Relaxed structures from a DFT study of interstitial H near the interface of Al2O3 on 4H-SiC(0001)

They can include metastable forms and reference structures, such as a clean host or a free molecule. Learned potentials proposed many of the starting structures, and made any amorphous part.

A periodic cell (Al50C75H5O81Si75, charge -1), relaxed in HSE06:
286
Lattice="11.0974 0 0 -0.4268 11.0892 0 0.2194 0.2714 24.2736" pbc="T T T"
C 8.167 0.787 0.125
C 10.317 3.072 0.225
C 7.304 3.737 0.216
C 4.274 4.429 0.181
C 6.477 6.648 0.227
C 0.428 8.198 0.208
C 5.577 9.619 0.184
C 0.047 0.081 0.287
C 5.165 1.509 0.322
C 3.421 7.508 0.277
C 8.67 8.903 0.254
C 2.579 10.471 0.273
C 2.205 2.328 0.372
C 1.282 5.227 0.368
C 9.452 5.969 0.427
Si 6.475 0.257 0.814
Si 8.597 2.511 0.799
Si 4.731 6.183 0.776
Si 6.885 8.393 0.799
Si 0.45 1.83 0.888
Si 5.598 3.261 0.855
Si 7.722 5.44 0.909
Si 1.695 7.006 0.873
Si 3.912 9.202 0.908
Si 0.865 9.891 0.887
Si 8.992 10.672 0.862
Si 3.48 1.064 0.991
Si 2.627 4.046 1.006
Si 9.905 7.691 0.995
Si 10.698 4.732 1.06
C 6.462 0.29 2.728
C 8.592 2.513 2.724
C 4.731 6.218 2.706
C 6.899 8.432 2.713
C 3.465 1.052 2.831
C 0.484 1.794 2.777
C 5.595 3.263 2.755
C 2.611 4.017 2.845
C 7.725 5.464 2.786
C 1.745 6.961 2.773
C 9.874 7.7 2.843
C 3.884 9.2 2.776
C 0.908 9.919 2.771
C 9.015 10.661 2.755
C 10.712 4.733 2.885
Si 1.748 0.549 3.427
Si 9.862 1.296 3.399
Si 6.885 2.022 3.372
Si 3.904 2.784 3.445
Si 8.987 4.228 3.435
Si 6.013 4.99 3.397
Si 3.042 5.75 3.419
Si 8.152 7.196 3.411
Si 5.178 7.942 3.364
Si 2.18 8.688 3.413
Si 10.294 9.436 3.421
Si 7.31 10.155 3.383
Si 4.337 10.905 3.42
Si 0.907 3.502 3.464
Si 0.055 6.472 3.468
C 1.754 0.545 5.31
C 9.865 1.298 5.294
C 6.877 2.026 5.275
C 3.895 2.777 5.323
C 0.912 3.499 5.328
C 8.997 4.239 5.309
C 6.021 4.994 5.29
C 3.047 5.734 5.299
C 0.056 6.467 5.336
C 8.15 7.205 5.292
C 5.172 7.945 5.269
C 2.186 8.689 5.293
C 10.296 9.439 5.298
C 7.306 10.158 5.279
C 4.323 10.905 5.301
Si 6.456 0.302 5.917
Si 3.463 1.046 5.934
Si 0.479 1.777 5.944
Si 8.575 2.52 5.931
Si 5.608 3.269 5.927
Si 10.714 4.725 5.938
Si 7.732 5.484 5.942
Si 4.75 6.225 5.93
Si 1.776 6.965 5.936
Si 9.857 7.712 5.924
Si 6.874 8.436 5.922
Si 3.893 9.177 5.926
Si 9.011 10.661 5.923
Si 2.611 4.015 5.961
Si 0.905 9.905 5.953
C 6.445 0.3 7.8
C 3.461 1.047 7.813
C 0.483 1.762 7.823
C 8.564 2.516 7.816
C 5.613 3.276 7.811
C 2.594 4.027 7.838
C 10.702 4.678 7.784
C 7.765 5.497 7.817
C 4.766 6.226 7.816
C 1.827 6.971 7.781
C 9.829 7.742 7.771
C 6.864 8.443 7.808
C 3.895 9.188 7.818
C 0.903 9.873 7.829
C 9.003 10.669 7.806
Si 8.138 0.795 8.438
Si 5.174 1.546 8.421
Si 2.19 2.296 8.444
Si 10.282 2.989 8.423
Si 4.312 4.502 8.435
Si 3.483 7.457 8.441
Si 8.571 8.94 8.428
Si 2.595 10.408 8.45
Si 10.734 11.114 8.432
Si 7.322 3.796 8.453
Si 1.247 5.312 8.487
Si 9.536 6.01 8.467
Si 6.48 6.704 8.453
Si 0.456 8.067 8.482
Si 5.594 9.669 8.457
H 0.072 6.457 9.052
C 8.117 0.787 10.336
C 5.178 1.557 10.295
C 10.27 2.989 10.31
C 4.333 4.491 10.334
C 9.437 6.001 10.347
C 6.464 6.709 10.342
C 3.457 7.449 10.346
C 8.57 8.943 10.313
C 10.727 11.123 10.319
C 2.199 2.282 10.359
C 7.325 3.802 10.374
C 1.338 5.199 10.4
C 0.491 8.189 10.385
C 5.584 9.661 10.366
C 2.611 10.432 10.361
Si 0.471 1.768 10.892
Si 8.558 2.509 10.891
Si 5.628 3.272 10.909
Si 2.632 4.004 10.947
Si 10.687 4.731 10.948
Si 4.762 6.226 10.934
Si 3.874 9.169 10.949
Si 8.999 10.659 10.897
Si 6.403 0.3 10.974
Si 3.49 1.071 10.953
Si 7.778 5.548 11.045
Si 1.752 6.924 10.973
Si 9.858 7.727 10.965
Si 6.874 8.426 10.992
Si 0.909 9.899 10.964
H 0.49 1.721 12.369
H 4.728 6.198 12.428
O 10.567 4.644 12.533
O 9.075 10.737 12.537
O 6.178 0.356 12.61
O 3.641 1.166 12.637
O 8.441 2.441 12.562
O 5.628 3.196 12.588
O 2.801 4.015 12.635
O 1.852 6.881 12.643
O 9.737 7.911 12.624
O 6.907 8.295 12.594
O 3.749 9.263 12.608
O 0.895 9.725 12.622
O 7.98 5.714 12.682
Al 4.048 2.923 13.539
Al 8.105 7.428 13.547
Al 4.242 10.837 13.463
Al 9.556 1.043 13.741
Al 6.908 2.356 13.738
Al 9.356 4.082 13.66
Al 2.025 8.497 13.662
Al 10.144 9.443 13.68
Al 2.563 5.424 13.921
O 10.321 2.605 14.148
O 10.442 11.111 14.434
O 7.953 1.026 14.601
O 5.143 1.966 14.637
O 7.74 3.763 14.593
O 8.685 8.91 14.62
O 2.724 10.13 14.605
O 3.943 4.4 14.73
O 2.884 7.084 14.732
O 0.479 8.797 14.775
O 1.998 1.627 14.901
Al 1.065 11.001 14.854
O 1.277 4.532 14.957
Al 0.705 2.779 15.056
O 9.774 5.201 15.061
O 5.138 10.488 15.146
O 7.64 6.818 15.246
Al 7.971 5.135 15.714
Al 6.682 11.187 15.78
Al 0.152 5.474 15.97
Al 3.812 9.617 16.064
Al 4.736 1.367 16.233
Al 8.149 8.382 16.22
Al 4.436 4.384 16.415
Al 2.836 7.16 16.483
O 10.957 2.392 16.648
O 0.966 6.889 16.608
Al 0.371 8.618 16.596
O 0.575 10.654 16.627
O 6.216 4.373 16.769
O 4.525 8.01 16.83
O 6.393 1.381 16.896
O 2.305 8.876 16.857
O 7.36 10.016 16.899
O 3.466 11.118 17.035
O 4.04 2.763 17.13
O 9.703 8.459 17.156
O 8.879 5.063 17.322
O 3.247 5.531 17.269
Al 0.23 0.931 17.547
O 0.344 4.706 17.637
Al 6.843 2.947 17.692
O 7.286 7.451 17.719
Al 10.034 3.57 17.754
Al 1.915 10.434 17.858
O 8.524 2.626 18.087
Al 5.624 7.783 18.206
O 1.832 1.088 18.38
Al 1.877 5.162 18.415
Al 8.631 6.474 18.36
O 9.652 11.236 18.54
Al 3.269 2.099 18.569
O 0.577 9.056 18.634
Al 7.125 10.313 18.683
O 5.546 9.482 18.895
Al 9.897 9.058 18.978
O 2.369 3.544 19.201
O 10.614 2.637 19.253
Al 9.146 1.465 19.399
O 6.159 3.459 19.364
O 9.811 7.232 19.421
O 2.693 9.99 19.353
O 4.593 1.184 19.486
O 5.356 6.46 19.52
O 7.368 0.811 19.551
O 8.193 9.306 19.615
O 1.694 6.425 19.686
Al 4.304 10.464 19.677
O 8.125 5.512 19.768
Al 1.778 8.416 19.844
Al 6.469 5.115 19.949
Al 1.003 2.836 20.119
Al 5.912 2.05 20.458
O 3.374 8.121 20.615
Al 9.424 6.288 20.927
O 10.206 9.696 20.963
O 1.511 1.368 21.051
Al 4.425 6.888 21.068
O 9.609 1.152 21.203
O 0.68 4.177 21.202
Al 1.504 5.808 21.432
Al 8.516 9.188 21.416
O 4.508 10.317 21.44
Al 11.146 0.261 21.498
O 1.367 9.082 21.528
O 4.417 2.552 21.613
O 3.422 5.466 21.609
O 11.019 6.842 21.732
O 8.277 7.399 21.711
O 7.201 2.338 21.791
O 6.445 5.145 21.784
O 5.728 7.872 21.857
O 9.244 4.694 22.017
Al 3.024 9.326 22.05
O 7.262 10.356 21.97
Al 2.979 1.442 22.136
Al 8.253 0.94 22.387
Al 7.655 3.955 22.527
Al -0.012 8.524 22.537
Al 5.747 9.59 22.497
Al 3.939 4.061 22.629
Al 6.884 6.783 22.576
Al 10.838 4.218 22.746
O 2.755 10.961 23.044
O 0.377 0.338 23.148
O 3.534 8.052 23.138
O 9.354 9.139 23.129
O 2.606 2.814 23.189
O 1.225 5.266 23.228
H 5.359 1.777 23.503
H 9.723 6.289 23.614

A periodic cell (Al100C150H9O162Si150, charge +1), relaxed in HSE06:
571
Lattice="10.6706 11.0892 0 -11.5242 11.0892 0 0.2194 0.2714 24.2736" pbc="T T T"
C -3.358 11.877 0.128
C 7.739 11.878 0.129
C -0.782 3.075 0.23
C -3.793 3.739 0.221
C -4.621 6.647 0.232
C 0.426 8.2 0.213
C -5.521 9.618 0.188
C 5.575 9.619 0.188
C -1.209 14.163 0.226
C -4.221 14.827 0.218
C -7.253 15.519 0.184
C 3.846 15.519 0.184
C -5.05 17.737 0.231
C -0.001 19.289 0.21
C 0.045 0.083 0.292
C -7.677 7.508 0.282
C 3.419 7.509 0.285
C -2.429 8.903 0.257
C -8.52 10.47 0.275
C 2.578 10.472 0.279
C -0.381 11.171 0.293
C -6.36 12.598 0.323
C 4.737 12.6 0.326
C -2.857 19.993 0.256
C 2.204 2.328 0.375
C 1.28 5.228 0.372
C -1.647 5.97 0.436
C 1.779 13.418 0.374
C 0.854 16.316 0.368
C -2.075 17.059 0.431
Si -2.501 2.513 0.797
Si -6.367 6.182 0.773
Si 4.728 6.183 0.773
Si -4.212 8.392 0.797
Si 6.883 8.393 0.796
Si -5.049 11.345 0.808
Si 6.047 11.346 0.81
Si -2.928 13.601 0.795
Si -5.927 14.351 0.849
Si 0.449 1.832 0.887
Si -3.376 5.44 0.91
Si 1.693 7.007 0.872
Si -7.187 9.201 0.906
Si 3.91 9.202 0.909
Si -10.234 9.89 0.885
Si 0.864 9.891 0.889
Si -2.107 10.672 0.859
Si 8.99 10.672 0.859
Si 0.023 12.921 0.884
Si 5.171 14.352 0.852
Si -3.803 16.529 0.907
Si 1.266 18.096 0.868
Si 2.625 4.046 1.005
Si -1.193 7.692 0.994
Si -8.044 12.152 0.987
Si 3.053 12.154 0.99
Si 2.199 15.136 1.004
Si -1.621 18.781 0.991
Si -0.401 4.732 1.06
Si -0.828 15.821 1.056
C -2.506 2.515 2.732
C -6.368 6.218 2.713
C 4.727 6.219 2.711
C -4.198 8.431 2.719
C 6.898 8.432 2.717
C -5.063 11.379 2.728
C 6.034 11.379 2.73
C -2.932 13.604 2.727
C 0.483 1.797 2.783
C -3.372 5.465 2.798
C 1.741 6.961 2.781
C -7.215 9.199 2.78
C 3.882 9.199 2.783
C -10.191 9.918 2.777
C 0.906 9.918 2.782
C -2.082 10.66 2.759
C 9.014 10.661 2.758
C -8.06 12.14 2.831
C 3.038 12.142 2.834
C 0.057 12.886 2.779
C -5.93 14.352 2.754
C 5.169 14.354 2.759
C -3.801 16.554 2.792
C 1.315 18.049 2.775
C -1.651 18.789 2.845
C 2.609 4.019 2.853
C -0.387 4.735 2.893
C -1.224 7.699 2.851
C 2.183 15.108 2.851
C -0.814 15.824 2.887
Si -1.236 1.295 3.394
Si -2.109 4.228 3.437
Si -5.085 4.991 3.395
Si 3.04 5.753 3.416
Si -2.945 7.197 3.411
Si -5.92 7.942 3.358
Si 5.178 7.942 3.359
Si -8.919 8.684 3.409
Si 2.18 8.685 3.412
Si -0.806 9.434 3.42
Si -3.789 10.156 3.376
Si 7.308 10.155 3.377
Si -6.761 10.904 3.412
Si 4.337 10.905 3.415
Si -9.775 11.639 3.417
Si 1.321 11.642 3.418
Si -1.662 12.387 3.392
Si -4.639 13.111 3.364
Si 6.457 13.11 3.367
Si -7.618 13.871 3.434
Si 3.478 13.873 3.436
Si -2.536 15.317 3.432
Si -5.514 16.079 3.389
Si 2.612 16.842 3.415
Si -3.372 18.286 3.407
Si -1.233 20.523 3.417
Si 0.903 3.504 3.463
Si 0.053 6.472 3.464
Si 0.476 14.594 3.46
Si -0.374 17.561 3.46
C -1.233 1.296 5.296
C 0.906 3.504 5.342
C -2.095 4.24 5.329
C -5.076 4.994 5.3
C 3.039 5.738 5.311
C 0.052 6.467 5.345
C -2.943 7.206 5.308
C -5.926 7.944 5.269
C 5.171 7.944 5.271
C -8.914 8.681 5.302
C 2.183 8.682 5.307
C -0.804 9.433 5.312
C -3.792 10.158 5.278
C 7.304 10.157 5.279
C -6.775 10.902 5.299
C 4.321 10.902 5.303
C -9.769 11.638 5.305
C 1.327 11.641 5.307
C -1.659 12.388 5.293
C -4.647 13.115 5.273
C 6.45 13.114 5.277
C -7.627 13.861 5.317
C 3.471 13.864 5.32
C 0.48 14.595 5.336
C -2.523 15.33 5.318
C -5.51 16.082 5.288
C 2.613 16.827 5.309
C -0.374 17.557 5.335
C -3.372 18.295 5.299
C -1.231 20.523 5.305
Si 0.477 1.773 5.931
Si 2.619 4.007 5.934
Si -0.382 4.737 5.944
Si -3.367 5.485 5.934
Si 4.747 6.227 5.922
Si 1.763 6.961 5.943
Si -1.237 7.706 5.929
Si -4.228 8.441 5.912
Si 6.873 8.437 5.916
Si -7.205 9.175 5.917
Si 3.895 9.175 5.92
Si 0.906 9.917 5.928
Si -2.091 10.665 5.912
Si 9.006 10.658 5.916
Si -5.07 11.392 5.909
Si 6.028 11.388 5.912
Si -8.059 12.132 5.921
Si 3.038 12.135 5.923
Si 0.048 12.87 5.934
Si -2.95 13.609 5.923
Si 8.146 13.603 5.924
Si -5.915 14.356 5.916
Si 5.182 14.355 5.92
Si 2.188 15.098 5.936
Si -0.81 15.828 5.942
Si -3.801 16.572 5.921
Si 4.318 17.317 5.922
Si 1.332 18.049 5.942
Si -1.664 18.795 5.925
Si 0.478 21 5.927
C 0.483 1.77 7.815
C 2.62 4.001 7.821
C -0.376 4.733 7.844
C -3.346 5.495 7.842
C 4.747 6.227 7.814
C 1.759 6.951 7.831
C -1.234 7.707 7.825
C -4.232 8.442 7.801
C 6.868 8.439 7.805
C -7.212 9.177 7.812
C 3.888 9.177 7.817
C 0.909 9.91 7.812
C -2.093 10.667 7.798
C 9.003 10.66 7.803
C -5.08 11.389 7.795
C 6.017 11.386 7.799
C -8.06 12.133 7.805
C 3.037 12.137 7.807
C 0.052 12.869 7.818
C -2.954 13.612 7.812
C 8.141 13.606 7.817
C -5.912 14.36 7.804
C 5.186 14.362 7.809
C 2.188 15.094 7.822
C -0.809 15.827 7.824
C -3.792 16.579 7.803
C 4.321 17.316 7.812
C 1.331 18.039 7.825
C -1.663 18.797 7.802
C 0.482 20.991 7.811
Si -0.815 2.982 8.415
Si 1.344 5.223 8.449
Si -1.633 5.989 8.438
Si 0.482 8.19 8.441
Si 8.574 8.932 8.435
Si -2.533 8.951 8.422
Si -8.49 10.414 8.447
Si 2.612 10.419 8.448
Si -0.376 11.14 8.429
Si -3.389 11.888 8.433
Si 7.709 11.874 8.438
Si -6.349 12.633 8.419
Si 4.748 12.631 8.421
Si -9.329 13.362 8.44
Si 1.764 13.369 8.444
Si -1.244 14.096 8.433
Si -7.192 15.587 8.435
Si 3.897 15.588 8.438
Si -2.088 17.079 8.44
Si 3.033 18.543 8.449
Si 0.044 19.265 8.447
Si -0.803 22.213 8.427
Si -4.648 6.721 8.45
Si 3.467 7.454 8.454
Si -5.509 9.67 8.45
Si 5.594 9.664 8.458
Si -4.212 14.872 8.453
Si 6.882 14.864 8.459
Si 0.9 16.315 8.458
Si -5.066 17.802 8.452
C -0.832 2.94 10.295
C -4.66 6.725 10.331
C 0.477 8.176 10.334
C 8.566 8.94 10.312
C -2.558 8.981 10.298
C -0.375 11.125 10.312
C -3.417 11.889 10.329
C 7.684 11.871 10.335
C -6.351 12.648 10.291
C 4.745 12.643 10.293
C -1.258 14.081 10.312
C -7.193 15.582 10.33
C 3.896 15.582 10.333
C -2.073 17.096 10.31
C -5.065 17.799 10.337
C 3.016 18.541 10.345
C 0.05 19.25 10.339
C -0.799 22.191 10.31
C 1.333 5.199 10.362
C -1.669 6.025 10.381
C 3.443 7.446 10.352
C -5.525 9.666 10.353
C 5.579 9.657 10.364
C -8.494 10.428 10.353
C 2.607 10.43 10.352
C -9.326 13.369 10.352
C 1.769 13.374 10.354
C -4.204 14.897 10.369
C 6.886 14.889 10.375
C 0.897 16.297 10.363
Si 0.488 1.725 10.892
Si 2.646 3.995 10.946
Si -0.326 4.587 10.913
Si 4.76 6.225 10.942
Si -1.252 7.863 10.934
Si 0.909 9.901 10.948
Si -2.11 10.694 10.903
Si 8.993 10.652 10.904
Si 0.044 12.862 10.896
Si -2.974 13.606 10.897
Si 8.112 13.584 10.902
Si -5.898 14.359 10.918
Si 5.179 14.352 10.922
Si 2.193 15.096 10.947
Si -0.843 15.821 10.937
Si 4.31 17.318 10.938
Si 0.479 20.96 10.95
Si -3.405 5.546 11.038
Si 1.745 6.929 10.972
Si -4.249 8.443 10.992
Si 6.87 8.425 10.995
Si -7.23 9.172 10.951
Si 3.872 9.171 10.957
Si -5.129 11.392 10.974
Si 5.968 11.385 10.978
Si -8.032 12.155 10.957
Si 3.058 12.16 10.956
Si -3.742 16.641 11.032
Si 1.317 18.011 10.965
Si -1.673 18.814 10.955
H -1.325 5.99 11.454
H 0.502 1.71 12.366
H 4.725 6.196 12.432
H 0.067 12.81 12.37
H 4.299 17.293 12.428
O -0.572 4.642 12.483
O 9.076 10.736 12.535
O -2.026 10.751 12.535
O -0.956 15.757 12.518
O 2.785 4.02 12.624
O -3.136 5.756 12.643
O 1.811 6.879 12.628
O -1.365 7.93 12.583
O -4.202 8.317 12.587
O 6.909 8.293 12.592
O -7.344 9.259 12.602
O 3.75 9.266 12.606
O 0.881 9.684 12.586
O -5.354 11.431 12.601
O 5.749 11.452 12.609
O 3.204 12.249 12.631
O -7.888 12.252 12.633
O -3.089 13.534 12.558
O 8.014 13.546 12.561
O -5.908 14.286 12.589
O 5.18 14.281 12.592
O 2.354 15.11 12.627
O 1.409 17.965 12.626
O -1.779 18.989 12.607
O 0.46 20.762 12.592
O -3.531 16.811 12.658
Al -6.851 10.826 13.473
Al 4.241 10.838 13.477
Al -3.014 7.457 13.555
Al -7.49 13.997 13.554
Al 3.586 13.994 13.56
Al -3.415 18.521 13.552
Al -1.737 4.031 13.679
Al 2.001 8.496 13.676
Al -0.933 9.457 13.693
Al -1.962 12.149 13.747
Al 6.466 13.432 13.746
Al -2.158 15.199 13.666
Al 1.587 19.572 13.674
Al -1.348 20.508 13.688
Al 9.144 12.1 13.763
Al -4.612 13.464 13.756
Al 2.561 5.414 13.944
Al 2.125 16.508 13.936
O -0.746 2.583 14.122
O -1.194 13.715 14.134
O -0.617 11.132 14.402
O 10.484 11.098 14.41
O -3.359 3.762 14.575
O -2.403 8.912 14.607
O -8.375 10.133 14.593
O 2.71 10.146 14.592
O -3.566 12.124 14.599
O 7.533 12.109 14.597
O 4.709 13.034 14.631
O -6.375 13.052 14.636
O -3.778 14.872 14.582
O -2.821 19.993 14.613
O 3.935 4.391 14.729
O 2.871 7.082 14.718
O 3.506 15.478 14.73
O 2.45 18.168 14.724
O 0.465 8.777 14.767
O 0.057 19.859 14.777
O 1.262 4.537 14.946
Al -10.004 11.03 14.883
Al 1.091 11.064 14.883
O -9.496 12.745 14.889
O 1.603 12.775 14.876
O -1.324 5.188 15.029
O 0.838 15.641 14.958
Al 0.716 2.783 15.07
O -5.951 10.479 15.137
O 5.144 10.469 15.134
Al 0.278 13.893 15.061
O -1.752 16.315 15.056
O -3.457 6.82 15.229
O -3.893 17.911 15.236
Al -3.138 5.134 15.713
Al -3.564 16.232 15.725
Al -4.414 11.192 15.779
Al 6.681 11.179 15.779
Al 0.137 5.476 15.976
Al -0.283 16.579 15.985
Al -7.276 9.619 16.067
Al 3.815 9.617 16.064
Al -2.945 8.39 16.221
Al -6.782 12.467 16.243
Al 4.315 12.465 16.246
Al -3.37 19.471 16.22
Al -7.081 15.478 16.419
Al 4.017 15.48 16.418
Al 2.832 7.163 16.479
Al 2.414 18.253 16.483
O -0.143 2.386 16.637
O 0.962 6.889 16.602
Al 0.371 8.62 16.597
O -10.516 10.672 16.628
O 0.581 10.686 16.621
O -0.565 13.481 16.636
O 0.551 17.98 16.624
Al -0.05 19.707 16.609
O -6.568 8.009 16.821
O 4.518 8.01 16.826
O -8.787 8.884 16.847
O 2.298 8.883 16.833
O -5.296 15.463 16.759
O 5.808 15.463 16.751
O -3.732 10.018 16.891
O 7.366 10.013 16.893
O -5.123 12.476 16.893
O 5.976 12.473 16.887
O -7.629 11.124 17.022
O 3.466 11.122 17.019
O -1.392 8.465 17.147
O -7.477 13.861 17.135
O 3.628 13.861 17.138
O -1.817 19.547 17.153
O -2.192 5.081 17.302
O 3.247 5.533 17.257
O -2.637 16.156 17.319
O 2.828 16.623 17.264
Al 0.234 0.944 17.574
O 0.355 4.698 17.629
Al -0.191 12.044 17.581
O -0.079 15.794 17.638
O -3.806 7.45 17.704
Al -4.673 14.038 17.702
Al 6.421 14.036 17.698
O -4.236 18.537 17.711
Al -1.055 3.571 17.756
Al -1.484 14.658 17.754
Al -9.176 10.441 17.859
Al 1.917 10.439 17.856
O -2.991 13.719 18.097
O 8.104 13.728 18.092
Al -5.468 7.784 18.202
Al 5.626 7.784 18.202
Al 1.883 5.162 18.416
Al -2.454 6.484 18.356
O -9.679 12.183 18.383
O 1.424 12.182 18.387
Al 1.455 16.257 18.415
Al -2.889 17.566 18.363
O -1.441 11.219 18.545
O 9.651 11.229 18.543
O 0.581 9.068 18.622
Al -8.246 13.197 18.58
Al 2.854 13.2 18.581
O 0.155 20.15 18.627
Al -3.972 10.313 18.681
Al 7.131 10.312 18.683
O -5.551 9.483 18.886
O 5.55 9.483 18.889
Al -1.2 9.08 18.978
Al -1.625 20.151 18.98
O -0.462 2.616 19.236
O 2.376 3.55 19.206
O -0.88 13.69 19.227
O 1.95 14.641 19.204
O -8.396 9.988 19.348
O 2.709 9.976 19.335
O -1.28 7.246 19.419
Al -2.375 12.544 19.403
Al 8.721 12.551 19.401
O -5.364 14.551 19.364
O 5.735 14.552 19.361
O -1.709 18.325 19.423
O -5.733 6.462 19.515
O 5.355 6.462 19.515
O -4.151 11.9 19.547
O 6.947 11.903 19.544
O -6.924 12.274 19.484
O 4.175 12.274 19.483
O -2.909 9.304 19.613
O 8.195 9.304 19.616
O 1.694 6.428 19.68
Al -6.788 10.464 19.68
Al 4.311 10.464 19.677
O 1.27 17.519 19.685
O -2.961 5.512 19.758
Al 1.777 8.421 19.843
O -3.397 16.603 19.768
Al 1.356 19.507 19.843
Al -4.618 5.12 19.947
Al -5.054 16.208 19.95
Al 1.011 2.837 20.123
Al 0.587 13.924 20.122
Al -5.612 13.142 20.461
Al 5.488 13.144 20.459
O -7.719 8.123 20.618
O 3.363 8.117 20.63
Al -1.667 6.295 20.923
Al -2.099 17.381 20.929
O -0.895 9.699 20.965
O -1.317 20.786 20.97
Al -6.668 6.887 21.061
Al 4.424 6.887 21.063
O -10.01 12.457 21.054
O 1.09 12.457 21.056
O 0.679 4.178 21.201
O -1.909 12.247 21.205
O 9.186 12.246 21.204
O 0.248 15.266 21.197
Al 1.506 5.81 21.429
Al -2.585 9.188 21.413
Al 8.514 9.189 21.416
O -6.589 10.32 21.443
O 4.503 10.319 21.441
Al 1.077 16.898 21.429
O 1.363 9.104 21.525
Al -0.372 11.35 21.502
Al 10.722 11.352 21.503
O 0.943 20.174 21.527
O 3.421 5.468 21.611
O -7.108 13.643 21.614
O 3.992 13.643 21.613
O 2.997 16.558 21.61
O -0.072 6.847 21.732
O -2.817 7.399 21.713
O -0.504 17.931 21.735
O -3.247 18.49 21.717
O -4.647 5.147 21.783
O -4.323 13.428 21.793
O 6.776 13.43 21.793
O -5.082 16.236 21.786
O -5.37 7.872 21.861
O 5.722 7.872 21.861
O -1.851 4.699 22.019
Al -8.071 9.326 22.049
O -3.834 10.357 21.973
O 7.26 10.358 21.972
O -2.281 15.785 22.019
Al 3.022 9.327 22.053
Al -8.543 12.53 22.139
Al 2.558 12.53 22.14
Al -3.269 12.03 22.384
Al 7.827 12.03 22.384
Al -3.439 3.958 22.525
Al -0.012 8.53 22.531
Al -5.35 9.59 22.496
Al 5.744 9.592 22.495
Al -3.87 15.046 22.524
Al -0.439 19.615 22.529
Al -4.21 6.784 22.575
Al -7.586 15.152 22.627
Al 3.514 15.153 22.626
Al -4.642 17.873 22.575
Al -0.259 4.218 22.744
Al -0.688 15.306 22.741
O -8.34 10.96 23.049
O -7.563 8.057 23.146
O -1.744 9.14 23.134
O 2.759 10.962 23.054
O -2.171 20.234 23.133
O 2.608 2.814 23.195
O 1.222 5.265 23.233
O 3.527 8.058 23.15
O -11.142 11.44 23.154
O -0.046 11.429 23.154
O 2.185 13.903 23.195
O 0.797 16.35 23.229
H -6.166 12.865 23.503
H 4.932 12.869 23.506
H -1.376 6.287 23.622
H -1.804 17.378 23.617
